Relaxed structures from a DFT study of an adatom of Sc on free-standing monolayer h-BN

They can include metastable forms and reference structures, such as a clean host or a free molecule. Learned potentials proposed many of the starting structures, and made any amorphous part.

A slab (B81N81Sc, charge -2, net moment 3 μB), relaxed in r2SCAN+rVV10:
163
Lattice="22.4948 0 0 -11.2474 19.4811 0 0 0 16" pbc="T T F"
B 7.497 -0.001 6.716
B 9.998 -0.001 6.701
B 12.498 -0.001 6.716
N 7.499 1.443 6.72
N 9.998 1.443 6.706
N 12.497 1.443 6.721
B 6.246 2.163 6.739
B 8.747 2.164 6.712
B 11.248 2.164 6.712
B 13.75 2.163 6.74
N 6.249 3.607 6.731
N 8.748 3.607 6.712
N 11.248 3.607 6.712
N 13.747 3.607 6.732
B 4.996 4.327 6.738
B 7.497 4.328 6.718
B 9.998 4.329 6.71
B 12.499 4.328 6.718
B 15 4.327 6.739
N -2.5 5.776 6.73
N 0 5.776 6.729
N 2.5 5.774 6.727
N 4.999 5.772 6.719
N 7.498 5.772 6.711
N 9.998 5.772 6.709
N 12.497 5.772 6.712
N 14.997 5.772 6.72
N 17.496 5.774 6.728
B -3.748 6.494 6.717
B -1.25 6.494 6.716
B 1.249 6.494 6.716
B 3.748 6.493 6.714
B 6.247 6.493 6.711
B 8.748 6.494 6.709
B 11.248 6.494 6.71
B 13.748 6.493 6.712
B 16.248 6.493 6.716
N -3.749 7.939 6.693
N -1.25 7.939 6.689
N 1.25 7.939 6.692
N 3.749 7.937 6.698
N 6.248 7.937 6.705
N 8.748 7.937 6.711
N 11.248 7.937 6.711
N 13.747 7.937 6.706
N 16.247 7.937 6.699
B -4.998 8.658 6.69
B -2.499 8.659 6.683
B 0 8.659 6.683
B 2.499 8.658 6.689
B 4.998 8.659 6.699
B 7.498 8.659 6.711
B 9.998 8.66 6.717
B 12.498 8.659 6.712
B 14.997 8.659 6.7
N -4.998 10.102 6.68
N -2.499 10.102 6.669
N 0 10.102 6.669
N 2.499 10.102 6.679
N 4.998 10.101 6.698
N 7.498 10.101 6.719
N 9.998 10.101 6.731
N 12.498 10.101 6.719
N 14.997 10.101 6.698
B -6.248 10.823 6.69
B -3.749 10.823 6.672
B -1.25 10.823 6.665
B 1.25 10.823 6.671
B 3.749 10.823 6.689
B 6.248 10.824 6.714
B 8.748 10.826 6.738
B 11.247 10.826 6.738
B 13.747 10.824 6.715
N -6.247 12.265 6.693
N -3.748 12.266 6.669
N -1.25 12.266 6.661
N 1.249 12.266 6.669
N 3.748 12.265 6.692
N 6.247 12.265 6.727
N 13.749 12.265 6.727
B -7.498 12.988 6.717
B -4.998 12.987 6.683
B -2.499 12.987 6.666
B 0 12.987 6.665
B 2.499 12.987 6.683
B 4.998 12.988 6.716
N -7.494 14.428 6.73
N -4.997 14.429 6.69
N -2.499 14.43 6.67
N -0.001 14.43 6.669
N 2.497 14.429 6.69
N 4.995 14.428 6.73
B -6.248 15.152 6.717
B -3.749 15.152 6.684
B -1.25 15.152 6.672
B 1.25 15.152 6.684
B 3.749 15.152 6.717
N -6.245 16.593 6.731
N -3.747 16.594 6.693
N -1.25 16.594 6.68
N 1.248 16.594 6.693
N 3.745 16.593 6.731
B -4.999 17.316 6.717
B -2.499 17.316 6.69
B 0 17.316 6.691
B 2.5 17.316 6.718
N -4.997 18.758 6.728
N -2.499 18.759 6.699
N 0 18.759 6.699
N 2.498 18.758 6.729
B 4.997 -0.002 6.762
B 14.999 -0.002 6.763
N 2.501 1.444 6.842
N 5 1.443 6.765
N 14.996 1.443 6.766
N 17.495 1.444 6.843
B 1.244 2.165 6.848
B 3.744 2.161 6.793
B 16.252 2.161 6.794
B 18.751 2.165 6.848
N -1.25 3.616 6.789
N 1.251 3.613 6.787
N 3.749 3.608 6.764
N 16.246 3.608 6.765
N 18.745 3.613 6.788
B -2.499 4.33 6.771
B -0.001 4.33 6.771
B 2.497 4.328 6.761
B 17.499 4.328 6.762
N 8.747 12.265 6.764
N 11.248 12.265 6.764
B 7.498 12.99 6.761
B 9.998 12.994 6.793
B 12.498 12.99 6.761
N 7.494 14.427 6.788
N 9.998 14.429 6.842
N 12.501 14.427 6.788
B -8.747 15.152 6.772
B 6.247 15.152 6.771
B 8.745 15.156 6.848
B 11.251 15.156 6.849
N -8.741 16.591 6.79
N 6.242 16.591 6.79
B -7.498 17.315 6.772
B 4.998 17.315 6.772
N -7.493 18.758 6.789
N 4.994 18.758 6.789
B -8.75 19.476 6.849
B 6.251 19.476 6.849
N 0.001 1.457 6.904
N 19.995 1.457 6.904
B -1.25 2.169 6.865
N 8.736 16.587 6.905
N 11.26 16.587 6.906
B -9.993 17.314 6.867
B 7.494 17.314 6.867
N -9.985 18.753 6.906
N 7.486 18.753 6.906
B 0.008 0.005 7.039
B 19.988 0.004 7.037
B 9.998 17.307 7.042
N 9.998 18.76 6.969
Sc 10.003 18.757 9.339

A slab (B81N81Sc, charge -2, net moment 5 μB), relaxed in r2SCAN+rVV10:
163
Lattice="22.4948 0 0 -11.2474 19.4811 0 0 0 16" pbc="T T F"
N -0.007 5.783 6.848
B -1.257 6.501 6.84
B 1.242 6.501 6.841
B 3.742 6.499 6.849
B 18.738 6.499 6.848
N -3.757 7.943 6.827
N -1.257 7.944 6.816
N 1.242 7.944 6.816
N 3.742 7.943 6.827
N 6.241 7.941 6.845
N 16.239 7.941 6.844
B -2.507 8.664 6.818
B -0.007 8.664 6.812
B 2.492 8.664 6.819
B 4.991 8.663 6.836
B 17.489 8.663 6.835
N -5.005 10.105 6.826
N -2.506 10.106 6.805
N -0.007 10.107 6.797
N 2.491 10.106 6.805
N 4.99 10.105 6.827
B -3.756 10.827 6.818
B -1.257 10.827 6.802
B 1.242 10.827 6.802
B 3.741 10.827 6.819
B 6.24 10.827 6.849
B 16.24 10.827 6.848
N -3.754 12.268 6.814
N -1.256 12.27 6.797
N 1.241 12.27 6.797
N 3.739 12.268 6.816
B -5.004 12.99 6.839
B -2.506 12.991 6.811
B -0.007 12.991 6.802
B 2.491 12.991 6.812
B 4.989 12.99 6.841
N -5 14.431 6.845
N -2.504 14.433 6.814
N -0.007 14.434 6.804
N 2.489 14.433 6.815
N 4.985 14.431 6.847
B -3.754 15.155 6.839
B -1.256 15.156 6.817
B 1.242 15.156 6.818
B 3.739 15.155 6.84
N -1.256 16.599 6.826
N 1.241 16.599 6.826
B -2.506 17.32 6.848
B -0.007 17.32 6.835
B 2.491 17.32 6.848
N -0.007 18.764 6.844
B 4.987 0.001 6.95
B 7.489 0.003 6.886
B 9.99 0.004 6.857
B 12.49 0.004 6.857
B 14.991 0.003 6.886
B 17.493 0.001 6.95
N 4.992 1.448 6.94
N 7.491 1.447 6.888
N 9.99 1.447 6.862
N 12.49 1.447 6.862
N 14.989 1.447 6.887
N 17.488 1.448 6.939
B 6.238 2.167 6.909
B 8.739 2.168 6.876
B 11.24 2.168 6.866
B 13.741 2.168 6.876
B 16.242 2.167 6.908
B 18.744 2.167 6.95
N -1.258 3.623 6.901
N 1.244 3.623 6.902
N 3.742 3.615 6.904
N 6.241 3.612 6.888
N 8.741 3.612 6.871
N 11.24 3.612 6.865
N 13.74 3.612 6.871
N 16.239 3.612 6.888
N 18.738 3.615 6.904
B -0.007 4.338 6.886
B 2.491 4.337 6.89
B 4.989 4.333 6.887
B 7.49 4.333 6.877
B 9.99 4.333 6.87
B 12.49 4.333 6.87
B 14.991 4.333 6.876
B 17.491 4.333 6.886
B 19.989 4.337 6.889
N -2.508 5.781 6.852
N 2.493 5.781 6.853
N 4.992 5.778 6.859
N 7.491 5.777 6.863
N 9.99 5.776 6.865
N 12.49 5.776 6.865
N 14.989 5.777 6.862
N 17.489 5.778 6.858
B 6.241 6.498 6.858
B 8.74 6.498 6.866
B 11.24 6.499 6.87
B 13.74 6.498 6.866
B 16.24 6.498 6.858
N 8.741 7.941 6.863
N 11.24 7.941 6.871
N 13.74 7.941 6.862
B 7.491 8.663 6.858
B 9.99 8.664 6.877
B 12.49 8.664 6.876
B 14.989 8.663 6.857
N 7.49 10.105 6.859
N 9.99 10.106 6.888
N 12.49 10.106 6.888
N 14.99 10.105 6.858
B 8.74 10.829 6.887
B 11.24 10.831 6.908
B 13.74 10.829 6.886
N -6.252 12.267 6.851
N 6.237 12.267 6.853
N 8.738 12.269 6.904
N 11.24 12.27 6.94
N 13.742 12.269 6.903
B 7.488 12.991 6.889
B 12.491 12.997 6.95
B 14.992 12.991 6.888
N -7.497 14.428 6.899
N 7.482 14.428 6.901
B -6.252 15.154 6.884
B 6.237 15.154 6.886
N -6.245 16.595 6.9
N -3.752 16.597 6.851
N 3.737 16.597 6.852
N 6.231 16.595 6.901
B -5.004 17.319 6.888
B 4.989 17.319 6.889
N -5.004 18.763 6.903
N -2.506 18.763 6.858
N 2.491 18.763 6.858
N 4.989 18.763 6.903
N -0.007 1.476 6.991
N 2.492 1.452 6.995
N 19.988 1.452 6.994
B -1.252 2.176 6.962
B 1.238 2.176 6.962
B 3.737 2.167 6.95
B 9.989 12.997 6.95
N 9.986 14.432 6.995
N 12.494 14.432 6.994
B -8.746 15.157 6.961
B 8.732 15.156 6.962
N -8.731 16.585 6.989
N 8.716 16.585 6.99
B -7.501 17.313 6.961
B 7.487 17.313 6.962
N -7.501 18.761 6.994
N 7.487 18.761 6.994
B 2.489 0.003 7.052
B 19.991 0.003 7.051
B 11.24 15.16 7.052
N 11.24 16.594 7.113
N -10.001 18.766 7.114
N 9.986 18.766 7.113
B -0.007 0.03 7.168
B -9.983 17.308 7.169
B 9.968 17.308 7.168
Sc 11.24 18.042 9.203

A slab (B81N81Sc, charge -2, net moment 1 μB), relaxed in HSE06:
163
Lattice="22.4557 0 0 -11.2278 19.4472 0 0 0 16" pbc="T T F"
B -2.494 8.644 6.65
N -4.989 10.084 6.643
N -2.495 10.085 6.634
N 0 10.085 6.636
N 2.495 10.084 6.648
B -3.741 10.804 6.635
B -1.247 10.804 6.63
B 1.247 10.804 6.639
N -3.742 12.244 6.632
N -1.247 12.244 6.625
N 1.247 12.244 6.637
B -4.989 12.965 6.647
B -2.494 12.964 6.628
B 0 12.964 6.63
N -2.494 14.405 6.631
N 0 14.405 6.634
B -3.742 15.124 6.646
B -1.247 15.124 6.634
N -1.247 16.565 6.641
B 9.981 -0.002 6.66
N 4.991 1.44 6.735
N 7.486 1.44 6.68
N 9.981 1.44 6.663
N 12.476 1.44 6.683
N 14.97 1.44 6.74
B 6.235 2.159 6.703
B 8.732 2.159 6.67
B 11.229 2.159 6.671
B 13.726 2.158 6.706
N 3.743 3.602 6.737
N 6.238 3.601 6.694
N 8.733 3.601 6.668
N 11.228 3.601 6.669
N 13.723 3.601 6.696
N 16.218 3.602 6.739
B 2.492 4.321 6.737
B 4.987 4.32 6.705
B 7.484 4.32 6.677
B 9.981 4.321 6.667
B 12.478 4.32 6.678
B 14.974 4.32 6.707
B 17.469 4.321 6.739
N -2.495 5.766 6.706
N 0 5.766 6.706
N 2.495 5.764 6.699
N 4.99 5.762 6.684
N 7.485 5.762 6.671
N 9.981 5.762 6.666
N 12.476 5.762 6.671
N 14.971 5.762 6.684
N 17.466 5.764 6.698
B -3.741 6.483 6.688
B -1.247 6.484 6.691
B 1.247 6.483 6.689
B 3.741 6.482 6.683
B 6.236 6.482 6.675
B 8.732 6.483 6.67
B 11.229 6.483 6.669
B 13.725 6.482 6.674
B 16.22 6.482 6.682
N -3.742 7.925 6.659
N -1.247 7.925 6.659
N 1.248 7.925 6.661
N 3.743 7.923 6.665
N 6.238 7.923 6.67
N 8.733 7.923 6.674
N 11.228 7.923 6.673
N 13.723 7.923 6.667
N 16.218 7.924 6.662
B -4.989 8.644 6.654
B 0 8.644 6.651
B 2.494 8.644 6.657
B 4.989 8.644 6.667
B 7.485 8.645 6.678
B 9.981 8.645 6.682
B 12.476 8.645 6.675
B 14.972 8.644 6.663
N 4.99 10.083 6.668
N 7.485 10.084 6.69
N 9.981 10.084 6.701
N 12.476 10.084 6.686
N 14.971 10.083 6.662
B -6.236 10.805 6.654
B 3.741 10.805 6.659
B 6.237 10.806 6.688
B 8.733 10.808 6.712
B 11.228 10.808 6.71
B 13.724 10.806 6.683
N -6.236 12.243 6.658
N 3.741 12.243 6.665
N 6.236 12.243 6.705
N 8.732 12.244 6.745
N 11.229 12.244 6.743
N 13.725 12.243 6.699
B -7.484 12.965 6.687
B 2.494 12.964 6.653
B 4.989 12.965 6.695
B 7.484 12.968 6.745
B 12.477 12.968 6.74
N -7.481 14.403 6.704
N -4.988 14.404 6.655
N 2.493 14.404 6.662
N 4.987 14.403 6.712
B -6.236 15.125 6.687
B 1.247 15.124 6.651
B 3.742 15.125 6.695
N -6.234 16.564 6.702
N -3.741 16.565 6.655
N 1.246 16.565 6.66
N 3.739 16.564 6.71
B -4.99 17.285 6.683
B -2.495 17.285 6.65
B 0 17.285 6.653
B 2.495 17.285 6.69
N -4.988 18.726 6.693
N -2.494 18.726 6.658
N 0 18.726 6.66
N 2.493 18.726 6.699
B -6.24 19.445 6.734
B -3.743 19.445 6.677
B 1.249 19.445 6.681
B 3.745 19.444 6.74
N 2.497 1.441 6.828
N 17.464 1.441 6.833
B 1.242 2.161 6.84
B 3.737 2.157 6.769
B 16.224 2.157 6.774
B 18.72 2.161 6.843
N -1.247 3.609 6.781
N 1.249 3.606 6.772
N 18.713 3.606 6.774
B -2.494 4.323 6.756
B -0.001 4.323 6.756
B 9.981 12.972 6.778
N 7.481 14.402 6.78
N 9.981 14.404 6.836
N 12.48 14.402 6.774
B -8.731 15.126 6.755
B 6.236 15.126 6.762
B 8.73 15.131 6.848
B 11.232 15.131 6.845
N -8.725 16.562 6.778
N 6.231 16.562 6.786
B -7.484 17.285 6.752
B 4.99 17.285 6.76
N -7.48 18.725 6.769
N 4.986 18.725 6.776
B -8.735 19.441 6.839
B 6.241 19.441 6.845
N 0.001 1.455 6.909
N 19.96 1.455 6.911
B -1.247 2.165 6.868
N 8.721 16.558 6.916
N 11.24 16.558 6.912
B -9.976 17.284 6.867
B 7.482 17.284 6.873
N -9.967 18.721 6.909
N 7.472 18.721 6.913
B 0.006 0.003 7.047
N 9.981 18.727 6.979
B 19.955 0.003 7.05
B 9.981 17.28 7.057
Sc 9.982 18.723 9.375

A slab (B81N81Sc, charge +2, net moment 1 μB), relaxed in HSE06:
163
Lattice="22.4557 0 0 -11.2278 19.4472 0 0 0 16" pbc="T T F"
B 9.984 0.004 6.939
B 12.473 0.004 6.931
N 9.981 1.442 6.945
N 12.475 1.442 6.937
B 11.228 2.164 6.938
B 13.717 2.165 6.947
N 11.228 3.602 6.938
N 13.722 3.602 6.944
B 9.983 4.323 6.943
B 12.474 4.323 6.936
N 9.981 5.762 6.94
N 12.475 5.762 6.934
N 14.969 5.762 6.942
B 8.736 6.481 6.945
B 11.228 6.48 6.935
B 13.721 6.481 6.934
B 16.214 6.483 6.944
N -3.744 7.922 6.939
N -1.248 7.921 6.946
N 1.248 7.921 6.95
N 3.744 7.922 6.95
N 6.24 7.922 6.946
N 8.734 7.922 6.944
N 11.228 7.921 6.941
N 13.722 7.922 6.935
N 16.217 7.922 6.933
B -2.496 8.644 6.931
B 0 8.645 6.934
B 2.497 8.644 6.937
B 4.993 8.642 6.939
B 7.487 8.639 6.943
B 9.981 8.636 6.947
B 12.475 8.636 6.944
B 14.969 8.639 6.934
B 17.464 8.642 6.93
N -4.991 10.083 6.923
N -2.496 10.083 6.915
N 0 10.083 6.913
N 2.497 10.083 6.917
N 4.992 10.083 6.928
N 7.487 10.082 6.947
N 14.969 10.082 6.941
B -3.742 10.802 6.915
B -1.247 10.804 6.907
B 1.248 10.804 6.907
B 3.743 10.802 6.916
B 6.238 10.798 6.937
B 16.219 10.798 6.934
N -6.239 12.244 6.945
N -3.744 12.245 6.913
N -1.248 12.245 6.899
N 1.249 12.245 6.897
N 3.745 12.245 6.909
N 6.24 12.244 6.943
B -4.987 12.961 6.929
B -2.494 12.964 6.904
B 0 12.965 6.895
B 2.494 12.964 6.9
B 4.988 12.961 6.924
N -4.993 14.407 6.939
N -2.496 14.407 6.91
N 0 14.407 6.897
N 2.497 14.407 6.902
N 4.993 14.407 6.929
B -3.737 15.126 6.929
B -1.246 15.127 6.905
B 1.246 15.127 6.9
B 3.738 15.126 6.918
N -3.742 16.568 6.948
N -1.247 16.568 6.916
N 1.248 16.568 6.91
N 3.743 16.568 6.933
B -2.489 17.289 6.936
B 0 17.289 6.915
B 2.49 17.289 6.924
N 0 18.729 6.926
N 2.495 18.729 6.936
B 7.496 0.005 6.979
B 14.96 0.005 6.96
B 17.445 0.01 7.033
N 7.488 1.442 6.987
N 14.969 1.442 6.967
N 17.462 1.442 7.037
B 6.251 2.168 7.014
B 8.739 2.165 6.962
B 16.206 2.168 6.991
N 3.746 3.602 7.046
N 6.241 3.602 7.001
N 8.735 3.602 6.959
N 16.216 3.602 6.978
N 18.71 3.602 7.025
B 0 4.332 7.034
B 2.505 4.332 7.036
B 5 4.328 7.008
B 7.492 4.325 6.971
B 14.964 4.325 6.952
B 17.456 4.328 6.987
B 19.952 4.332 7.021
N -2.497 5.761 6.987
N 0 5.76 6.997
N 2.497 5.761 6.999
N 4.993 5.762 6.982
N 7.487 5.762 6.958
N 17.464 5.762 6.963
B -1.249 6.487 6.975
B 1.25 6.487 6.981
B 3.748 6.486 6.976
B 6.243 6.483 6.96
B 18.708 6.486 6.961
N 9.981 10.081 6.967
N 12.475 10.081 6.964
B 8.733 10.792 6.966
B 11.228 10.789 6.985
B 13.724 10.792 6.963
N 8.735 12.242 6.995
N 11.228 12.24 7.033
N 13.722 12.242 6.993
B 9.979 12.942 7.041
B 12.477 12.942 7.04
B 7.482 12.951 6.975
B 14.975 12.951 6.976
N -7.487 14.404 6.996
N 7.488 14.404 6.991
B -6.229 15.121 6.97
B 6.229 15.121 6.96
B 8.722 15.101 7.04
B 13.734 15.101 7.042
N -8.729 16.563 7.043
N -6.237 16.568 6.996
N 6.238 16.568 6.982
N 8.729 16.563 7.039
B -7.458 17.289 7.039
B -4.976 17.29 6.982
B 4.977 17.29 6.964
B 7.459 17.289 7.026
N -4.988 18.729 7.006
N -2.494 18.729 6.951
N 4.989 18.729 6.985
B 0 0.042 7.121
B 5.012 0.01 7.054
N 0 1.447 7.11
N 2.499 1.441 7.141
N 4.994 1.442 7.061
N 19.958 1.441 7.124
B -1.261 2.183 7.091
B 1.262 2.183 7.1
B 3.762 2.174 7.08
B 18.695 2.174 7.059
N -1.25 3.601 7.053
N 1.25 3.601 7.062
N 9.982 14.403 7.106
N 12.475 14.403 7.106
B -9.939 17.267 7.087
B 9.94 17.268 7.084
N -7.483 18.728 7.105
N 7.483 18.728 7.087
B 2.534 0.021 7.168
B 19.922 0.021 7.153
B 11.228 15.08 7.169
N 11.228 16.577 7.292
N -9.986 18.719 7.263
N 9.986 18.72 7.253
Sc 11.225 17.988 9.105

A slab (B81N81Sc, charge +1, net moment 2 μB), relaxed in HSE06:
163
Lattice="22.4557 0 0 -11.2278 19.4472 0 0 0 16" pbc="T T F"
B 7.487 -0.001 6.693
B 9.982 -0.001 6.69
B 12.476 -0.001 6.702
N 4.99 1.441 6.717
N 7.486 1.44 6.692
N 9.982 1.44 6.687
N 12.477 1.44 6.698
N 14.973 1.441 6.73
B 3.75 2.16 6.741
B 6.242 2.161 6.702
B 8.735 2.161 6.685
B 11.228 2.161 6.687
B 13.721 2.161 6.708
N 3.745 3.602 6.747
N 6.239 3.601 6.702
N 8.734 3.601 6.681
N 11.229 3.601 6.68
N 13.724 3.601 6.701
N 16.218 3.602 6.746
B 4.999 4.323 6.72
B 7.489 4.322 6.686
B 9.981 4.322 6.675
B 12.473 4.322 6.684
B 14.964 4.324 6.714
N 4.993 5.762 6.718
N 7.487 5.762 6.682
N 9.981 5.762 6.668
N 12.476 5.762 6.675
N 14.97 5.762 6.703
B 3.753 6.487 6.739
B 6.244 6.484 6.694
B 8.735 6.483 6.67
B 11.227 6.483 6.666
B 13.719 6.484 6.681
B 16.21 6.487 6.717
N -3.743 7.922 6.747
N 3.746 7.923 6.729
N 6.24 7.923 6.69
N 8.734 7.922 6.666
N 11.229 7.922 6.66
N 13.723 7.923 6.673
N 16.218 7.923 6.703
B 2.503 8.647 6.74
B 4.996 8.645 6.703
B 7.489 8.644 6.674
B 9.981 8.643 6.66
B 12.474 8.644 6.662
B 14.967 8.645 6.682
B 17.46 8.647 6.715
N -4.99 10.082 6.702
N -2.494 10.081 6.731
N 0.002 10.081 6.742
N 2.497 10.082 6.725
N 4.992 10.083 6.697
N 7.487 10.083 6.673
N 9.981 10.083 6.66
N 12.476 10.083 6.661
N 14.971 10.083 6.675
B -6.24 10.805 6.684
B -3.744 10.805 6.71
B -1.246 10.805 6.729
B 1.251 10.805 6.726
B 3.747 10.805 6.707
B 6.241 10.803 6.684
B 8.735 10.803 6.667
B 11.228 10.803 6.66
B 13.722 10.804 6.666
N -6.237 12.243 6.681
N -3.742 12.242 6.7
N -1.246 12.242 6.714
N 1.249 12.242 6.715
N 3.745 12.243 6.703
N 6.239 12.243 6.687
N 8.734 12.243 6.674
N 11.229 12.243 6.666
N 13.724 12.243 6.669
B -7.485 12.963 6.675
B -4.99 12.964 6.688
B -2.494 12.964 6.703
B 0.002 12.964 6.711
B 2.498 12.964 6.707
B 4.993 12.963 6.696
B 7.487 12.962 6.684
B 9.981 12.961 6.675
B 12.476 12.962 6.671
N -7.485 14.404 6.681
N -4.989 14.404 6.687
N -2.494 14.404 6.697
N 0.001 14.404 6.704
N 2.497 14.404 6.705
N 4.992 14.404 6.703
N 7.487 14.403 6.697
N 9.981 14.403 6.69
N 12.476 14.403 6.682
B -8.732 15.121 6.687
B -6.237 15.123 6.686
B -3.742 15.124 6.691
B -1.246 15.125 6.698
B 1.249 15.124 6.704
B 3.744 15.123 6.707
B 6.239 15.121 6.707
B 8.734 15.119 6.703
B 11.229 15.119 6.695
N -8.732 16.564 6.702
N -6.238 16.565 6.693
N -3.742 16.565 6.691
N -1.246 16.565 6.696
N 1.249 16.565 6.704
N 3.745 16.565 6.714
N 6.24 16.564 6.724
N 8.734 16.563 6.729
N 11.229 16.563 6.718
B -7.483 17.282 6.703
B -4.989 17.284 6.693
B -2.494 17.285 6.692
B 0.001 17.285 6.698
B 2.496 17.284 6.71
B 4.991 17.282 6.726
B 7.485 17.277 6.739
B 9.982 17.275 6.739
B 12.478 17.278 6.72
N -9.98 18.724 6.747
N -7.486 18.726 6.717
N -4.99 18.727 6.698
N -2.494 18.726 6.691
N 0.002 18.726 6.696
N 2.498 18.727 6.713
N 4.993 18.726 6.741
B -8.728 19.441 6.742
B -6.234 19.445 6.71
B 3.742 19.445 6.728
N 0.001 1.438 6.833
N 2.495 1.44 6.765
N 17.468 1.44 6.785
B 1.26 2.154 6.807
B 16.213 2.16 6.752
B 18.704 2.153 6.822
N 1.25 3.601 6.833
N 18.713 3.602 6.829
B 2.511 4.326 6.781
B 17.451 4.327 6.77
N -2.496 5.761 6.831
N 2.498 5.762 6.778
N 17.465 5.762 6.754
B -1.246 6.494 6.824
B 1.262 6.491 6.798
B 18.701 6.492 6.771
N -1.246 7.92 6.786
N 1.251 7.922 6.771
B -2.497 8.648 6.754
B 0.005 8.648 6.767
N 7.487 18.724 6.771
N 9.982 18.724 6.779
B 6.236 19.44 6.765
B 8.732 19.429 6.798
B 11.232 19.43 6.781
N 19.962 1.438 6.857
B 21.211 2.127 6.882
B 0.03 4.336 6.883
B 19.934 4.337 6.863
N 0.003 5.761 6.858
N -1.248 3.601 7.06
Sc -1.293 3.618 9.34

A slab (B81N81Sc, charge +1, net moment 2 μB), relaxed in HSE06:
163
Lattice="22.4557 0 0 -11.2278 19.4472 0 0 0 16" pbc="T T F"
B 4.995 0.003 0.046
B 7.487 0.002 0.024
B 9.979 0.002 0.021
B 12.471 0.003 0.038
N 7.486 1.441 0.026
N 9.98 1.441 0.022
N 12.475 1.441 0.036
B 6.241 2.163 0.036
B 8.733 2.162 0.022
B 11.225 2.163 0.025
B 13.717 2.164 0.046
N 6.239 3.602 0.035
N 8.733 3.602 0.022
N 11.227 3.602 0.023
N 13.722 3.602 0.035
N 16.217 3.601 0.049
B -2.495 4.327 0.048
B 4.994 4.323 0.042
B 7.487 4.322 0.027
B 9.979 4.322 0.021
B 12.472 4.323 0.024
B 14.966 4.325 0.034
B 17.461 4.327 0.042
N -2.495 5.761 0.032
N 0.001 5.762 0.045
N 2.496 5.762 0.046
N 4.991 5.762 0.038
N 7.486 5.762 0.029
N 9.98 5.762 0.022
N 12.475 5.762 0.02
N 14.97 5.762 0.023
N 17.465 5.762 0.027
B -3.744 6.485 0.023
B -1.246 6.485 0.032
B 1.25 6.484 0.04
B 3.745 6.483 0.039
B 6.239 6.482 0.034
B 8.733 6.481 0.027
B 11.227 6.482 0.021
B 13.721 6.483 0.018
B 16.216 6.484 0.02
N -3.743 7.922 0.014
N -1.247 7.922 0.021
N 1.248 7.923 0.031
N 3.743 7.923 0.036
N 6.238 7.922 0.038
N 8.733 7.922 0.034
N 11.227 7.922 0.024
N 13.722 7.923 0.016
N 16.217 7.923 0.012
B -4.991 8.644 0.01
B -2.495 8.644 0.013
B 0.001 8.644 0.023
B 2.496 8.643 0.032
B 4.991 8.641 0.039
B 7.486 8.64 0.042
B 9.98 8.64 0.034
B 12.475 8.641 0.021
B 14.969 8.643 0.012
N -4.991 10.084 0.005
N -2.495 10.083 0.008
N 0.001 10.084 0.018
N 2.496 10.083 0.032
N 4.991 10.083 0.046
N 9.98 10.083 0.047
N 12.475 10.083 0.027
N 14.97 10.084 0.012
B -6.238 10.803 0.007
B -3.743 10.804 0.004
B -1.247 10.804 0.011
B 1.248 10.803 0.024
B 3.742 10.801 0.042
B 11.228 10.798 0.042
B 13.723 10.801 0.02
N -6.239 12.245 0.007
N -3.743 12.245 0.003
N -1.247 12.245 0.009
N 1.248 12.245 0.024
N 3.744 12.244 0.048
N 13.722 12.244 0.024
B -7.484 12.963 0.015
B -4.99 12.965 0.005
B -2.495 12.965 0.006
B -0.001 12.965 0.016
B 2.494 12.963 0.036
B 12.477 12.958 0.041
N -7.487 14.407 0.018
N -4.991 14.406 0.008
N -2.495 14.406 0.008
N 0.001 14.406 0.018
N 2.496 14.406 0.039
N 12.474 14.405 0.044
B -8.729 15.123 0.032
B -6.236 15.126 0.016
B -3.742 15.126 0.009
B -1.248 15.126 0.013
B 1.245 15.126 0.029
N -8.733 16.568 0.047
N -6.238 16.568 0.027
N -3.743 16.567 0.014
N -1.248 16.567 0.016
N 1.247 16.567 0.033
B -7.478 17.288 0.044
B -4.987 17.288 0.023
B -2.495 17.288 0.015
B -0.003 17.288 0.024
B 2.489 17.288 0.05
N -4.99 18.728 0.029
N -2.495 18.728 0.018
N 0 18.728 0.026
B 2.506 0.005 0.091
B 14.961 0.005 0.077
B 17.446 0.012 0.144
B 19.957 0.028 0.127
N 0.001 1.439 0.137
N 2.497 1.441 0.094
N 4.991 1.442 0.05
N 14.97 1.441 0.07
N 17.465 1.44 0.106
N 19.961 1.446 0.081
B -1.24 2.172 0.093
B 1.257 2.167 0.101
B 3.749 2.165 0.067
B 16.209 2.167 0.073
B 18.706 2.172 0.076
N -1.246 3.601 0.068
N 1.249 3.601 0.075
N 3.744 3.602 0.057
N 18.712 3.602 0.053
B 0.005 4.327 0.063
B 2.5 4.325 0.059
N 7.486 10.083 0.056
B 6.238 10.799 0.059
B 8.733 10.797 0.064
N 6.239 12.244 0.076
N 8.733 12.243 0.09
N 11.227 12.244 0.055
B 4.988 12.958 0.066
B 7.485 12.954 0.1
B 9.981 12.953 0.085
N 4.991 14.404 0.074
N 7.487 14.406 0.136
N 9.98 14.405 0.114
B 3.738 15.123 0.055
B 6.231 15.114 0.099
B 11.233 15.113 0.067
N 3.742 16.567 0.063
N 6.233 16.563 0.093
N 11.23 16.565 0.056
B -9.966 17.288 0.071
B 4.977 17.286 0.086
B 7.46 17.275 0.137
B 10.004 17.272 0.096
N -9.981 18.728 0.121
N -7.485 18.728 0.06
N 2.495 18.728 0.055
N 4.991 18.728 0.112
B 0.021 0.012 0.175
B 8.733 15.102 0.167
N 8.736 16.576 0.236
N 7.493 18.724 0.207
N 9.973 18.72 0.247
Sc 8.762 17.998 2.307
